Relaxed crystal structures

TbPtGa (Pnma), relaxed in r2SCAN:
{"group": "Pnma", "cell": {"a": 6.935, "b": 4.422, "c": 7.619}, "sites": [["Tb", "4c", 0.0145, 0.25, 0.1997], ["Pt", "4c", 0.2796, 0.25, 0.9042], ["Ga", "4c", 0.174, 0.25, 0.5771]]}

TbIrGa (Pnma), relaxed in r2SCAN:
{"group": "Pnma", "cell": {"a": 6.846, "b": 4.286, "c": 7.757}, "sites": [["Tb", "4c", 0.0246, 0.25, 0.1882], ["Ir", "4c", 0.2714, 0.25, 0.8893], ["Ga", "4c", 0.1552, 0.25, 0.5689]]}

TiPtGa (P63/mmc), relaxed in PBEsol:
{"group": "P6_3/mmc", "cell": {"a": 4.365, "c": 5.426}, "sites": [["Ti", "2a", 0, 0, 0], ["Pt", "2c", "1/3", "2/3", 0.25], ["Ga", "2d", "1/3", "2/3", 0.75]]}
